Relaxed crystal structures

La3CuSiSe7 (P63), relaxed in r2SCAN+rVV10:
{"group": "P6_3", "cell": {"a": 10.713, "c": 6.099}, "sites": [["La", "6c", 0.128, 0.3564, 0], ["Cu", "2a", 0, 0, 0.4748], ["Si", "2b", "1/3", "2/3", 0.5875], ["Se", "2b", "1/3", "2/3", 0.2192], ["Se", "6c", 0.0898, 0.2516, 0.4855], ["Se", "6c", 0.1079, 0.5837, 0.7293]]}

La3AgSiSe7 (P63), relaxed in r2SCAN+rVV10:
{"group": "P6_3", "cell": {"a": 10.832, "c": 6.072}, "sites": [["La", "6c", 0.1257, 0.3581, 0], ["Ag", "2a", 0, 0, 0.4563], ["Si", "2b", "1/3", "2/3", 0.5894], ["Se", "2b", "1/3", "2/3", 0.2193], ["Se", "6c", 0.0928, 0.2671, 0.4864], ["Se", "6c", 0.1108, 0.5869, 0.7338]]}

Dy3CuSiSe7 (P63), relaxed in r2SCAN+rVV10:
{"group": "P6_3", "cell": {"a": 10.236, "c": 5.963}, "sites": [["Dy", "6c", 0.1338, 0.3565, 0], ["Cu", "2a", 0, 0, 0.4524], ["Si", "2b", "1/3", "2/3", 0.59], ["Se", "2b", "1/3", "2/3", 0.2132], ["Se", "6c", 0.1, 0.2611, 0.4694], ["Se", "6c", 0.0995, 0.5777, 0.743]]}

Dy3AgSiSe7 (P63), relaxed in r2SCAN+rVV10:
{"group": "P6_3", "cell": {"a": 10.376, "c": 5.926}, "sites": [["Dy", "6c", 0.1331, 0.3588, 0], ["Ag", "2a", 0, 0, 0.4207], ["Si", "2b", "1/3", "2/3", 0.5928], ["Se", "2b", "1/3", "2/3", 0.2135], ["Se", "6c", 0.1054, 0.2759, 0.4719], ["Se", "6c", 0.1022, 0.5802, 0.7474]]}

Ba3HfSiSe7 (P63), relaxed in r2SCAN+rVV10:
{"group": "P6_3", "cell": {"a": 11.473, "c": 6.501}, "sites": [["Ba", "6c", 0.134, 0.3868, 0], ["Hf", "2a", 0, 0, 0.2143], ["Si", "2b", "1/3", "2/3", 0.5771], ["Se", "2b", "1/3", "2/3", 0.2304], ["Se", "6c", 0.0716, 0.2117, 0.4728], ["Se", "6c", 0.1225, 0.5988, 0.6981]]}

Sm3AgSiSe4S3 (P63), relaxed in r2SCAN+rVV10:
{"group": "P6_3", "cell": {"a": 10.31, "c": 5.937}, "sites": [["Sm", "6c", 0.133, 0.3523, 0], ["Ag", "2a", 0, 0, 0.4055], ["Si", "2b", "1/3", "2/3", 0.5854], ["Se", "2b", "1/3", "2/3", 0.2085], ["S", "6c", 0.1041, 0.2678, 0.4611], ["Se", "6c", 0.1002, 0.5773, 0.7352]]}

Lu3AgSiSe7 (P63), relaxed in r2SCAN+rVV10:
{"group": "P6_3", "cell": {"a": 10.054, "c": 6.129}, "sites": [["Lu", "6c", 0.151, 0.3617, 0], ["Ag", "2a", 0, 0, 0.2636], ["Si", "2b", "1/3", "2/3", 0.5848], ["Se", "2b", "1/3", "2/3", 0.2109], ["Se", "6c", 0.12, 0.2748, 0.4332], ["Se", "6c", 0.096, 0.5679, 0.742]]}

Pb3HfSiSe7 (P63), relaxed in r2SCAN:
{"group": "P6_3", "cell": {"a": 10.865, "c": 6.533}, "sites": [["Pb", "6c", 0.1562, 0.3946, 0], ["Hf", "2a", 0, 0, 0.215], ["Si", "2b", "1/3", "2/3", 0.593], ["Se", "2b", "1/3", "2/3", 0.2442], ["Se", "6c", 0.0898, 0.2251, 0.4576], ["Se", "6c", 0.1097, 0.5814, 0.7217]]}

Pb3SnSiSe7 (P63), relaxed in r2SCAN:
{"group": "P6_3", "cell": {"a": 10.699, "c": 6.721}, "sites": [["Pb", "6c", 0.1641, 0.395, 0], ["Sn", "2a", 0, 0, 0.1851], ["Si", "2b", "1/3", "2/3", 0.5928], ["Se", "2b", "1/3", "2/3", 0.2533], ["Se", "6c", 0.1022, 0.2311, 0.4256], ["Se", "6c", 0.1055, 0.5738, 0.72]]}

Pb3SnSiS7 (P63), relaxed in r2SCAN:
{"group": "P6_3", "cell": {"a": 10.373, "c": 6.407}, "sites": [["Pb", "6c", 0.1432, 0.3958, 0], ["Sn", "2a", 0, 0, 0.1824], ["Si", "2b", "1/3", "2/3", 0.5832], ["S", "2b", "1/3", "2/3", 0.2512], ["S", "6c", 0.0914, 0.2229, 0.4249], ["S", "6c", 0.1156, 0.5869, 0.7109]]}

Pb3SnSiS7 (P63), relaxed in r2SCAN+rVV10:
{"group": "P6_3", "cell": {"a": 10.262, "c": 6.378}, "sites": [["Pb", "6c", 0.1478, 0.3951, 0], ["Sn", "2a", 0, 0, 0.1879], ["Si", "2b", "1/3", "2/3", 0.5832], ["S", "2b", "1/3", "2/3", 0.25], ["S", "6c", 0.0919, 0.2257, 0.4306], ["S", "6c", 0.1124, 0.5826, 0.7096]]}

Pb3HfSiS7 (P63), relaxed in r2SCAN+rVV10:
{"group": "P6_3", "cell": {"a": 10.376, "c": 6.257}, "sites": [["Pb", "6c", 0.1443, 0.3949, 0], ["Hf", "2a", 0, 0, 0.2126], ["Si", "2b", "1/3", "2/3", 0.584], ["S", "2b", "1/3", "2/3", 0.2441], ["S", "6c", 0.0841, 0.2218, 0.4558], ["S", "6c", 0.1153, 0.5872, 0.7113]]}

Pb3HfSiS7 (P-1), relaxed in r2SCAN+rVV10:
{"group": "P-1", "cell": {"a": 7.181, "b": 7.506, "c": 11.858, "alpha": 81.3, "beta": 99.94, "gamma": 88.38}, "sites": [["Hf", "1a", 0, 0, 0], ["Hf", "1c", 0, 0.5, 0], ["Pb", "1d", 0.5, 0, 0], ["Pb", "1e", 0.5, 0.5, 0], ["Pb", "2i", 0.8691, 0.8886, 0.3377], ["Pb", "2i", 0.8178, 0.4338, 0.366], ["Si", "2i", 0.3041, 0.1761, 0.2803], ["S", "2i", 0.1724, 0.2687, 0.9088], ["S", "2i", 0.8186, 0.2319, 0.0828], ["S", "2i", 0.2593, 0.9573, 0.179], ["S", "2i", 0.2604, 0.4439, 0.1778], ["S", "2i", 0.5647, 0.1405, 0.3842], ["S", "2i", 0.0948, 0.1575, 0.3926], ["S", "2i", 0.1509, 0.6362, 0.4108]]}

Pb3HfSiS7 (P-3), relaxed in r2SCAN+rVV10:
{"group": "P-3", "cell": {"a": 10.948, "c": 6.177}, "sites": [["Pb", "6g", 0.1624, 0.4052, 0.1256], ["Hf", "1a", 0, 0, 0], ["Hf", "1b", 0, 0, 0.5], ["Si", "2d", "1/3", "2/3", 0.7129], ["S", "2d", "1/3", "2/3", 0.3701], ["S", "6g", 0.0455, 0.2036, 0.7494], ["S", "6g", 0.1293, 0.5985, 0.8417]]}
